Relaxed structures from a DFT study of the Cu vacancy on fcc Cu(331)

They can include metastable forms and reference structures, such as a clean host or a free molecule. Learned potentials proposed many of the starting structures, and made any amorphous part.

A slab (Cu76), relaxed in r2SCAN with the first 35 atoms held:
76
Lattice="8.8493 5.5105 0 -8.8493 5.5105 0 0 0 23" pbc="T T F"
Cu -3.793 3.77 6.5
Cu -1.264 3.77 6.5
Cu 1.264 3.77 6.5
Cu 3.793 3.77 6.5
Cu -2.528 9.281 6.5
Cu 0 9.281 6.5
Cu 2.528 9.281 6.5
Cu -2.528 1.74 7.32
Cu 0 1.74 7.32
Cu 2.528 1.74 7.32
Cu -3.793 7.251 7.32
Cu -1.264 7.251 7.32
Cu 1.264 7.251 7.32
Cu 3.793 7.251 7.32
Cu -7.585 5.22 8.141
Cu -5.057 5.22 8.141
Cu -2.528 5.22 8.141
Cu 0 5.22 8.141
Cu 2.528 5.22 8.141
Cu 5.057 5.22 8.141
Cu 7.585 5.22 8.141
Cu -3.793 3.19 8.961
Cu -1.264 3.19 8.961
Cu 1.264 3.19 8.961
Cu 3.793 3.19 8.961
Cu -2.528 8.701 8.961
Cu 0 8.701 8.961
Cu 2.528 8.701 8.961
Cu 0 1.16 9.781
Cu -6.321 6.671 9.781
Cu -3.793 6.671 9.781
Cu -1.264 6.671 9.781
Cu 1.264 6.671 9.781
Cu 3.793 6.671 9.781
Cu 6.321 6.671 9.781
Cu -5.062 4.642 10.598
Cu -2.529 4.637 10.593
Cu 0.002 4.629 10.596
Cu 2.528 4.629 10.599
Cu 5.055 4.629 10.596
Cu -1.264 10.148 10.593
Cu 1.269 10.153 10.598
Cu -3.795 2.616 11.407
Cu -1.265 2.612 11.407
Cu 1.27 2.603 11.406
Cu 3.787 2.603 11.406
Cu -2.527 8.123 11.407
Cu 0.002 8.127 11.407
Cu 2.528 8.13 11.412
Cu 0.01 0.57 12.21
Cu -3.802 6.08 12.21
Cu -1.26 6.087 12.205
Cu 1.265 6.081 12.206
Cu 3.792 6.081 12.206
Cu 6.316 6.087 12.205
Cu -6.321 6.059 12.292
Cu -5.066 4.048 13.079
Cu -2.523 4.019 13.07
Cu 0.004 4.023 13.076
Cu 2.529 4.01 13.087
Cu 5.053 4.023 13.076
Cu -1.269 9.53 13.07
Cu 1.272 9.559 13.08
Cu 1.256 2.015 13.829
Cu -5.048 7.526 13.829
Cu 2.528 7.55 13.844
Cu -1.27 2.039 13.862
Cu -2.522 7.55 13.862
Cu 0.01 7.559 13.858
Cu 5.046 7.56 13.858
Cu -3.732 5.528 14.533
Cu 8.79 5.528 14.534
Cu -1.24 5.533 14.558
Cu 1.269 5.535 14.558
Cu 3.788 5.535 14.557
Cu 6.297 5.534 14.558

A slab (Cu76), relaxed in r2SCAN with the first 35 atoms held:
76
Lattice="8.8493 5.5105 0 -8.8493 5.5105 0 0 0 23" pbc="T T F"
Cu -3.793 3.77 6.5
Cu -1.264 3.77 6.5
Cu 1.264 3.77 6.5
Cu 3.793 3.77 6.5
Cu -2.528 9.281 6.5
Cu 0 9.281 6.5
Cu 2.528 9.281 6.5
Cu -2.528 1.74 7.32
Cu 0 1.74 7.32
Cu 2.528 1.74 7.32
Cu -3.793 7.251 7.32
Cu -1.264 7.251 7.32
Cu 1.264 7.251 7.32
Cu 3.793 7.251 7.32
Cu -7.585 5.22 8.141
Cu -5.057 5.22 8.141
Cu -2.528 5.22 8.141
Cu 0 5.22 8.141
Cu 2.528 5.22 8.141
Cu 5.057 5.22 8.141
Cu 7.585 5.22 8.141
Cu -3.793 3.19 8.961
Cu -1.264 3.19 8.961
Cu 1.264 3.19 8.961
Cu 3.793 3.19 8.961
Cu -2.528 8.701 8.961
Cu 0 8.701 8.961
Cu 2.528 8.701 8.961
Cu 0 1.16 9.781
Cu -6.321 6.671 9.781
Cu -3.793 6.671 9.781
Cu -1.264 6.671 9.781
Cu 1.264 6.671 9.781
Cu 3.793 6.671 9.781
Cu 6.321 6.671 9.781
Cu -5.057 4.638 10.598
Cu -2.532 4.634 10.595
Cu -0.001 4.631 10.595
Cu 2.529 4.628 10.596
Cu 5.055 4.628 10.596
Cu -1.263 10.142 10.595
Cu 1.268 10.144 10.595
Cu -3.796 2.61 11.409
Cu -1.265 2.615 11.409
Cu 1.272 2.608 11.41
Cu 3.792 2.602 11.438
Cu -2.536 8.118 11.409
Cu 0.001 8.125 11.409
Cu 2.531 8.121 11.409
Cu 0.001 0.568 12.206
Cu -6.306 6.103 12.222
Cu -3.808 6.103 12.221
Cu -1.266 6.078 12.206
Cu 1.261 6.084 12.207
Cu 3.792 6.075 12.208
Cu 6.324 6.084 12.207
Cu -5.057 4.034 13.075
Cu -2.529 4.025 13.073
Cu 0.005 4.016 13.079
Cu 2.534 4.004 13.065
Cu 5.05 4.004 13.065
Cu -1.27 9.526 13.079
Cu 1.264 9.535 13.073
Cu 1.249 2.021 13.835
Cu -2.515 7.531 13.835
Cu -1.274 2.029 13.863
Cu 0.008 7.539 13.863
Cu 2.529 7.544 13.858
Cu 5.055 7.544 13.858
Cu -6.323 5.525 14.538
Cu -3.793 5.526 14.536
Cu 3.792 5.528 14.548
Cu -0.003 0.016 14.558
Cu -1.263 5.526 14.558
Cu 1.273 5.513 14.552
Cu 6.311 5.513 14.552

A slab (Cu76), relaxed in r2SCAN with the first 35 atoms held:
76
Lattice="8.8493 5.5105 0 -8.8493 5.5105 0 0 0 23" pbc="T T F"
Cu -3.793 3.77 6.5
Cu -1.264 3.77 6.5
Cu 1.264 3.77 6.5
Cu 3.793 3.77 6.5
Cu -2.528 9.281 6.5
Cu 0 9.281 6.5
Cu 2.528 9.281 6.5
Cu -2.528 1.74 7.32
Cu 0 1.74 7.32
Cu 2.528 1.74 7.32
Cu -3.793 7.251 7.32
Cu -1.264 7.251 7.32
Cu 1.264 7.251 7.32
Cu 3.793 7.251 7.32
Cu -7.585 5.22 8.141
Cu -5.057 5.22 8.141
Cu -2.528 5.22 8.141
Cu 0 5.22 8.141
Cu 2.528 5.22 8.141
Cu 5.057 5.22 8.141
Cu 7.585 5.22 8.141
Cu -3.793 3.19 8.961
Cu -1.264 3.19 8.961
Cu 1.264 3.19 8.961
Cu 3.793 3.19 8.961
Cu -2.528 8.701 8.961
Cu 0 8.701 8.961
Cu 2.528 8.701 8.961
Cu 0 1.16 9.781
Cu -6.321 6.671 9.781
Cu -3.793 6.671 9.781
Cu -1.264 6.671 9.781
Cu 1.264 6.671 9.781
Cu 3.793 6.671 9.781
Cu 6.321 6.671 9.781
Cu -5.057 4.632 10.588
Cu -2.521 4.634 10.598
Cu 0.004 4.631 10.604
Cu 2.525 4.631 10.604
Cu 5.05 4.634 10.598
Cu -1.264 10.143 10.588
Cu 1.264 10.139 10.597
Cu -3.788 2.612 11.405
Cu -1.259 2.607 11.413
Cu 1.264 2.602 11.416
Cu 3.788 2.607 11.413
Cu -2.533 8.123 11.405
Cu 0.013 8.149 11.417
Cu 2.515 8.149 11.417
Cu 0.007 0.54 12.197
Cu -6.327 6.051 12.197
Cu -3.784 6.078 12.207
Cu -1.251 6.097 12.211
Cu 1.265 6.11 12.212
Cu 3.78 6.097 12.211
Cu 6.313 6.078 12.207
Cu -5.032 4.017 13.041
Cu -1.288 9.528 13.041
Cu -2.495 4.011 13.089
Cu 0.015 4.011 13.097
Cu 2.515 4.011 13.097
Cu 5.025 4.011 13.089
Cu 1.265 1.967 13.847
Cu 0.008 7.606 13.84
Cu 2.523 7.606 13.84
Cu -1.243 1.988 13.852
Cu -5.076 7.499 13.852
Cu -2.534 7.548 13.862
Cu 5.064 7.548 13.862
Cu -6.346 5.419 14.499
Cu 1.265 5.581 14.547
Cu 0.027 10.929 14.499
Cu -3.791 5.499 14.552
Cu 6.321 5.499 14.552
Cu -1.253 5.555 14.556
Cu 3.783 5.555 14.556

A slab (Cu179), relaxed in r2SCAN with the first 108 atoms held:
179
Lattice="7.5851 11.0209 0 -7.5851 11.0209 0 0 0 26" pbc="T T F"
Cu -2.528 6.381 6.5
Cu 0 6.381 6.5
Cu 2.528 6.381 6.5
Cu -6.321 11.891 6.5
Cu -3.793 11.891 6.5
Cu -1.264 11.891 6.5
Cu 1.264 11.891 6.5
Cu 3.793 11.891 6.5
Cu 6.321 11.891 6.5
Cu -2.528 17.401 6.5
Cu 0 17.401 6.5
Cu 2.528 17.401 6.5
Cu -1.264 4.35 7.32
Cu 1.264 4.35 7.32
Cu -5.057 9.861 7.32
Cu -2.528 9.861 7.32
Cu 0 9.861 7.32
Cu 2.528 9.861 7.32
Cu 5.057 9.861 7.32
Cu -3.793 15.371 7.32
Cu -1.264 15.371 7.32
Cu 1.264 15.371 7.32
Cu 3.793 15.371 7.32
Cu 0 20.882 7.32
Cu 0 2.32 8.141
Cu -3.793 7.831 8.141
Cu -1.264 7.831 8.141
Cu 1.264 7.831 8.141
Cu 3.793 7.831 8.141
Cu -5.057 13.341 8.141
Cu -2.528 13.341 8.141
Cu 0 13.341 8.141
Cu 2.528 13.341 8.141
Cu 5.057 13.341 8.141
Cu -1.264 18.852 8.141
Cu 1.264 18.852 8.141
Cu -2.528 5.801 8.961
Cu 0 5.801 8.961
Cu 2.528 5.801 8.961
Cu -6.321 11.311 8.961
Cu -3.793 11.311 8.961
Cu -1.264 11.311 8.961
Cu 1.264 11.311 8.961
Cu 3.793 11.311 8.961
Cu 6.321 11.311 8.961
Cu -2.528 16.821 8.961
Cu 0 16.821 8.961
Cu 2.528 16.821 8.961
Cu -1.264 3.77 9.781
Cu 1.264 3.77 9.781
Cu -5.057 9.281 9.781
Cu -2.528 9.281 9.781
Cu 0 9.281 9.781
Cu 2.528 9.281 9.781
Cu 5.057 9.281 9.781
Cu -3.793 14.791 9.781
Cu -1.264 14.791 9.781
Cu 1.264 14.791 9.781
Cu 3.793 14.791 9.781
Cu 0 20.302 9.781
Cu 0 1.74 10.602
Cu -3.793 7.251 10.602
Cu -1.264 7.251 10.602
Cu 1.264 7.251 10.602
Cu 3.793 7.251 10.602
Cu -5.057 12.761 10.602
Cu -2.528 12.761 10.602
Cu 0 12.761 10.602
Cu 2.528 12.761 10.602
Cu 5.057 12.761 10.602
Cu -1.264 18.271 10.602
Cu 1.264 18.271 10.602
Cu -2.528 5.22 11.422
Cu 0 5.22 11.422
Cu 2.528 5.22 11.422
Cu -6.321 10.731 11.422
Cu -3.793 10.731 11.422
Cu -1.264 10.731 11.422
Cu 1.264 10.731 11.422
Cu 3.793 10.731 11.422
Cu 6.321 10.731 11.422
Cu -2.528 16.241 11.422
Cu 0 16.241 11.422
Cu 2.528 16.241 11.422
Cu -1.264 3.19 12.242
Cu 1.264 3.19 12.242
Cu -5.057 8.701 12.242
Cu -2.528 8.701 12.242
Cu 0 8.701 12.242
Cu 2.528 8.701 12.242
Cu 5.057 8.701 12.242
Cu -3.793 14.211 12.242
Cu -1.264 14.211 12.242
Cu 1.264 14.211 12.242
Cu 3.793 14.211 12.242
Cu 0 19.722 12.242
Cu 0 1.16 13.062
Cu -3.793 6.671 13.062
Cu -1.264 6.671 13.062
Cu 1.264 6.671 13.062
Cu 3.793 6.671 13.062
Cu -5.057 12.181 13.062
Cu -2.528 12.181 13.062
Cu 0 12.181 13.062
Cu 2.528 12.181 13.062
Cu 5.057 12.181 13.062
Cu -1.264 17.692 13.062
Cu 1.264 17.692 13.062
Cu -2.528 4.634 13.878
Cu 0.002 4.632 13.881
Cu 2.528 4.631 13.882
Cu -1.266 10.147 13.877
Cu 1.264 10.144 13.878
Cu 3.792 10.143 13.878
Cu 6.321 10.146 13.877
Cu -6.316 10.152 13.882
Cu -3.799 10.152 13.882
Cu -2.53 15.652 13.881
Cu -0.002 15.655 13.879
Cu 2.528 15.656 13.877
Cu -1.265 2.612 14.696
Cu 1.269 2.603 14.695
Cu -5.058 8.128 14.702
Cu -2.531 8.124 14.694
Cu -0.001 8.122 14.697
Cu 2.528 8.12 14.696
Cu 5.057 8.121 14.697
Cu -3.798 13.624 14.695
Cu -1.265 13.633 14.696
Cu 1.263 13.635 14.698
Cu 3.791 13.635 14.697
Cu 0.001 19.145 14.695
Cu 0.01 0.561 15.502
Cu -3.792 6.075 15.496
Cu -1.266 6.078 15.499
Cu 1.265 6.073 15.5
Cu 3.791 6.072 15.5
Cu -2.541 11.582 15.502
Cu 0 11.587 15.496
Cu 2.527 11.586 15.499
Cu 5.055 11.586 15.496
Cu -1.264 17.098 15.499
Cu 1.261 17.096 15.497
Cu -5.058 11.561 15.585
Cu -2.53 4.018 16.378
Cu -0.002 4.02 16.378
Cu 2.527 4.007 16.385
Cu -6.314 9.547 16.378
Cu -3.801 9.547 16.378
Cu -1.262 9.518 16.371
Cu 1.264 9.523 16.374
Cu 3.79 9.523 16.373
Cu 6.317 9.519 16.371
Cu -2.529 15.04 16.379
Cu 0 15.039 16.379
Cu 2.528 15.041 16.378
Cu 1.253 2.008 17.122
Cu -5.058 7.534 17.14
Cu -3.785 13.029 17.123
Cu -1.273 2.029 17.154
Cu -2.537 7.543 17.154
Cu -0.001 7.532 17.156
Cu 2.528 7.531 17.157
Cu 5.056 7.532 17.157
Cu 1.266 13.046 17.153
Cu 3.79 13.046 17.153
Cu -1.259 13.05 17.155
Cu 0.006 18.564 17.156
Cu -2.47 11.033 17.831
Cu 7.525 11.033 17.831
Cu -3.794 5.529 17.858
Cu -1.268 5.527 17.859
Cu 1.263 5.523 17.86
Cu 3.791 5.522 17.861
Cu 0.019 11.033 17.858
Cu 2.528 11.031 17.857
Cu 5.036 11.031 17.858
Cu -1.263 16.548 17.859
Cu 1.264 16.55 17.858

A slab (Cu179), relaxed in r2SCAN with the first 108 atoms held:
179
Lattice="7.5851 11.0209 0 -7.5851 11.0209 0 0 0 26" pbc="T T F"
Cu -2.528 6.381 6.5
Cu 0 6.381 6.5
Cu 2.528 6.381 6.5
Cu -6.321 11.891 6.5
Cu -3.793 11.891 6.5
Cu -1.264 11.891 6.5
Cu 1.264 11.891 6.5
Cu 3.793 11.891 6.5
Cu 6.321 11.891 6.5
Cu -2.528 17.401 6.5
Cu 0 17.401 6.5
Cu 2.528 17.401 6.5
Cu -1.264 4.35 7.32
Cu 1.264 4.35 7.32
Cu -5.057 9.861 7.32
Cu -2.528 9.861 7.32
Cu 0 9.861 7.32
Cu 2.528 9.861 7.32
Cu 5.057 9.861 7.32
Cu -3.793 15.371 7.32
Cu -1.264 15.371 7.32
Cu 1.264 15.371 7.32
Cu 3.793 15.371 7.32
Cu 0 20.882 7.32
Cu 0 2.32 8.141
Cu -3.793 7.831 8.141
Cu -1.264 7.831 8.141
Cu 1.264 7.831 8.141
Cu 3.793 7.831 8.141
Cu -5.057 13.341 8.141
Cu -2.528 13.341 8.141
Cu 0 13.341 8.141
Cu 2.528 13.341 8.141
Cu 5.057 13.341 8.141
Cu -1.264 18.852 8.141
Cu 1.264 18.852 8.141
Cu -2.528 5.801 8.961
Cu 0 5.801 8.961
Cu 2.528 5.801 8.961
Cu -6.321 11.311 8.961
Cu -3.793 11.311 8.961
Cu -1.264 11.311 8.961
Cu 1.264 11.311 8.961
Cu 3.793 11.311 8.961
Cu 6.321 11.311 8.961
Cu -2.528 16.821 8.961
Cu 0 16.821 8.961
Cu 2.528 16.821 8.961
Cu -1.264 3.77 9.781
Cu 1.264 3.77 9.781
Cu -5.057 9.281 9.781
Cu -2.528 9.281 9.781
Cu 0 9.281 9.781
Cu 2.528 9.281 9.781
Cu 5.057 9.281 9.781
Cu -3.793 14.791 9.781
Cu -1.264 14.791 9.781
Cu 1.264 14.791 9.781
Cu 3.793 14.791 9.781
Cu 0 20.302 9.781
Cu 0 1.74 10.602
Cu -3.793 7.251 10.602
Cu -1.264 7.251 10.602
Cu 1.264 7.251 10.602
Cu 3.793 7.251 10.602
Cu -5.057 12.761 10.602
Cu -2.528 12.761 10.602
Cu 0 12.761 10.602
Cu 2.528 12.761 10.602
Cu 5.057 12.761 10.602
Cu -1.264 18.271 10.602
Cu 1.264 18.271 10.602
Cu -2.528 5.22 11.422
Cu 0 5.22 11.422
Cu 2.528 5.22 11.422
Cu -6.321 10.731 11.422
Cu -3.793 10.731 11.422
Cu -1.264 10.731 11.422
Cu 1.264 10.731 11.422
Cu 3.793 10.731 11.422
Cu 6.321 10.731 11.422
Cu -2.528 16.241 11.422
Cu 0 16.241 11.422
Cu 2.528 16.241 11.422
Cu -1.264 3.19 12.242
Cu 1.264 3.19 12.242
Cu -5.057 8.701 12.242
Cu -2.528 8.701 12.242
Cu 0 8.701 12.242
Cu 2.528 8.701 12.242
Cu 5.057 8.701 12.242
Cu -3.793 14.211 12.242
Cu -1.264 14.211 12.242
Cu 1.264 14.211 12.242
Cu 3.793 14.211 12.242
Cu 0 19.722 12.242
Cu 0 1.16 13.062
Cu -3.793 6.671 13.062
Cu -1.264 6.671 13.062
Cu 1.264 6.671 13.062
Cu 3.793 6.671 13.062
Cu -5.057 12.181 13.062
Cu -2.528 12.181 13.062
Cu 0 12.181 13.062
Cu 2.528 12.181 13.062
Cu 5.057 12.181 13.062
Cu -1.264 17.692 13.062
Cu 1.264 17.692 13.062
Cu -2.529 4.633 13.879
Cu 0 4.633 13.877
Cu 2.53 4.63 13.876
Cu -6.317 10.146 13.879
Cu -3.793 10.148 13.882
Cu -1.268 10.146 13.879
Cu 1.263 10.144 13.879
Cu 3.792 10.147 13.88
Cu 6.322 10.145 13.879
Cu -2.531 15.651 13.876
Cu -0.001 15.654 13.878
Cu 2.528 15.655 13.879
Cu -1.263 2.611 14.697
Cu 1.273 2.61 14.697
Cu -5.056 8.122 14.697
Cu -2.53 8.121 14.697
Cu -0.004 8.125 14.699
Cu 2.529 8.123 14.697
Cu 5.056 8.124 14.697
Cu -3.793 13.625 14.724
Cu -1.274 13.631 14.697
Cu 1.263 13.632 14.696
Cu 3.793 13.631 14.697
Cu 0.003 19.147 14.699
Cu 0.005 0.563 15.498
Cu -3.793 6.073 15.5
Cu -1.262 6.072 15.5
Cu 1.263 6.079 15.495
Cu 3.792 6.073 15.499
Cu -5.041 11.606 15.512
Cu -2.545 11.606 15.512
Cu -0.006 11.583 15.497
Cu 2.525 11.586 15.503
Cu 5.059 11.587 15.503
Cu -1.265 17.101 15.496
Cu 1.261 17.093 15.499
Cu -2.528 4.013 16.377
Cu 0.006 4.013 16.377
Cu 2.535 4.007 16.359
Cu -6.317 9.528 16.376
Cu -3.793 9.536 16.375
Cu -1.269 9.527 16.375
Cu 1.261 9.527 16.379
Cu 3.792 9.527 16.378
Cu 6.324 9.528 16.378
Cu -2.536 15.026 16.36
Cu -0.007 15.034 16.377
Cu 2.526 15.033 16.377
Cu 1.254 2.018 17.127
Cu -1.254 13.037 17.126
Cu -1.269 2.022 17.16
Cu -5.056 7.526 17.151
Cu -2.53 7.527 17.151
Cu -0.001 7.529 17.155
Cu 2.526 7.537 17.156
Cu 5.058 7.538 17.157
Cu 1.267 13.043 17.16
Cu 3.792 13.041 17.161
Cu 0 18.551 17.155
Cu 3.793 5.528 17.847
Cu -5.053 11.038 17.832
Cu -2.531 11.035 17.832
Cu -1.274 16.535 17.849
Cu 0.005 0.016 17.859
Cu -3.794 5.517 17.859
Cu -1.261 5.517 17.858
Cu 1.274 5.513 17.85
Cu -0.005 11.035 17.858
Cu 2.526 11.029 17.86
Cu 5.058 11.029 17.861
Cu 1.26 16.538 17.857

A slab (Cu179), relaxed in r2SCAN with the first 108 atoms held:
179
Lattice="7.5851 11.0209 0 -7.5851 11.0209 0 0 0 26" pbc="T T F"
Cu -2.528 6.381 6.5
Cu 0 6.381 6.5
Cu 2.528 6.381 6.5
Cu -6.321 11.891 6.5
Cu -3.793 11.891 6.5
Cu -1.264 11.891 6.5
Cu 1.264 11.891 6.5
Cu 3.793 11.891 6.5
Cu 6.321 11.891 6.5
Cu -2.528 17.401 6.5
Cu 0 17.401 6.5
Cu 2.528 17.401 6.5
Cu -1.264 4.35 7.32
Cu 1.264 4.35 7.32
Cu -5.057 9.861 7.32
Cu -2.528 9.861 7.32
Cu 0 9.861 7.32
Cu 2.528 9.861 7.32
Cu 5.057 9.861 7.32
Cu -3.793 15.371 7.32
Cu -1.264 15.371 7.32
Cu 1.264 15.371 7.32
Cu 3.793 15.371 7.32
Cu 0 20.882 7.32
Cu 0 2.32 8.141
Cu -3.793 7.831 8.141
Cu -1.264 7.831 8.141
Cu 1.264 7.831 8.141
Cu 3.793 7.831 8.141
Cu -5.057 13.341 8.141
Cu -2.528 13.341 8.141
Cu 0 13.341 8.141
Cu 2.528 13.341 8.141
Cu 5.057 13.341 8.141
Cu -1.264 18.852 8.141
Cu 1.264 18.852 8.141
Cu -2.528 5.801 8.961
Cu 0 5.801 8.961
Cu 2.528 5.801 8.961
Cu -6.321 11.311 8.961
Cu -3.793 11.311 8.961
Cu -1.264 11.311 8.961
Cu 1.264 11.311 8.961
Cu 3.793 11.311 8.961
Cu 6.321 11.311 8.961
Cu -2.528 16.821 8.961
Cu 0 16.821 8.961
Cu 2.528 16.821 8.961
Cu -1.264 3.77 9.781
Cu 1.264 3.77 9.781
Cu -5.057 9.281 9.781
Cu -2.528 9.281 9.781
Cu 0 9.281 9.781
Cu 2.528 9.281 9.781
Cu 5.057 9.281 9.781
Cu -3.793 14.791 9.781
Cu -1.264 14.791 9.781
Cu 1.264 14.791 9.781
Cu 3.793 14.791 9.781
Cu 0 20.302 9.781
Cu 0 1.74 10.602
Cu -3.793 7.251 10.602
Cu -1.264 7.251 10.602
Cu 1.264 7.251 10.602
Cu 3.793 7.251 10.602
Cu -5.057 12.761 10.602
Cu -2.528 12.761 10.602
Cu 0 12.761 10.602
Cu 2.528 12.761 10.602
Cu 5.057 12.761 10.602
Cu -1.264 18.271 10.602
Cu 1.264 18.271 10.602
Cu -2.528 5.22 11.422
Cu 0 5.22 11.422
Cu 2.528 5.22 11.422
Cu -6.321 10.731 11.422
Cu -3.793 10.731 11.422
Cu -1.264 10.731 11.422
Cu 1.264 10.731 11.422
Cu 3.793 10.731 11.422
Cu 6.321 10.731 11.422
Cu -2.528 16.241 11.422
Cu 0 16.241 11.422
Cu 2.528 16.241 11.422
Cu -1.264 3.19 12.242
Cu 1.264 3.19 12.242
Cu -5.057 8.701 12.242
Cu -2.528 8.701 12.242
Cu 0 8.701 12.242
Cu 2.528 8.701 12.242
Cu 5.057 8.701 12.242
Cu -3.793 14.211 12.242
Cu -1.264 14.211 12.242
Cu 1.264 14.211 12.242
Cu 3.793 14.211 12.242
Cu 0 19.722 12.242
Cu 0 1.16 13.062
Cu -3.793 6.671 13.062
Cu -1.264 6.671 13.062
Cu 1.264 6.671 13.062
Cu 3.793 6.671 13.062
Cu -5.057 12.181 13.062
Cu -2.528 12.181 13.062
Cu 0 12.181 13.062
Cu 2.528 12.181 13.062
Cu 5.057 12.181 13.062
Cu -1.264 17.692 13.062
Cu 1.264 17.692 13.062
Cu -2.531 4.635 13.885
Cu -0.001 4.632 13.883
Cu 2.529 4.632 13.883
Cu -6.321 10.138 13.878
Cu -3.797 10.143 13.871
Cu -1.263 10.143 13.876
Cu 1.264 10.142 13.879
Cu 3.792 10.143 13.876
Cu 6.325 10.143 13.871
Cu -2.526 15.656 13.885
Cu 0.002 15.655 13.884
Cu 2.527 15.655 13.884
Cu -1.264 2.614 14.701
Cu 1.264 2.607 14.702
Cu -5.071 8.142 14.703
Cu -2.531 8.119 14.691
Cu 0 8.117 14.697
Cu 2.528 8.117 14.697
Cu 5.059 8.119 14.691
Cu -3.792 13.634 14.701
Cu -1.264 13.633 14.7
Cu 1.264 13.632 14.702
Cu 3.792 13.633 14.7
Cu 0.014 19.162 14.703
Cu 0.009 0.54 15.486
Cu -3.8 6.084 15.502
Cu -1.269 6.072 15.504
Cu 1.264 6.068 15.504
Cu 3.797 6.072 15.504
Cu -5.066 11.561 15.486
Cu -2.531 11.582 15.494
Cu 0 11.583 15.5
Cu 2.529 11.583 15.5
Cu 5.059 11.582 15.494
Cu -1.257 17.105 15.502
Cu 1.264 17.119 15.5
Cu -3.788 9.522 16.336
Cu 6.317 9.522 16.335
Cu -2.528 4.007 16.394
Cu 0.002 4.002 16.391
Cu 2.527 4.003 16.391
Cu -1.255 9.52 16.37
Cu 1.264 9.521 16.378
Cu 3.784 9.52 16.37
Cu -2.528 15.028 16.394
Cu 0.001 15.035 16.387
Cu 2.527 15.034 16.387
Cu -1.249 1.985 17.147
Cu 1.264 1.97 17.143
Cu -5.066 7.583 17.133
Cu -3.808 13.007 17.147
Cu 0.009 18.605 17.133
Cu -2.535 7.547 17.158
Cu -0.001 7.53 17.158
Cu 2.53 7.53 17.159
Cu 5.064 7.547 17.158
Cu -1.272 13.027 17.156
Cu 1.264 13.036 17.159
Cu 3.801 13.027 17.156
Cu -5.085 10.942 17.796
Cu -2.541 10.998 17.848
Cu 5.07 10.997 17.848
Cu 1.264 16.584 17.845
Cu 0.029 21.963 17.796
Cu -3.8 5.546 17.854
Cu -1.269 5.527 17.861
Cu 1.264 5.52 17.862
Cu 3.798 5.527 17.861
Cu -0.003 11.024 17.859
Cu 2.532 11.024 17.859
Cu -1.256 16.567 17.854
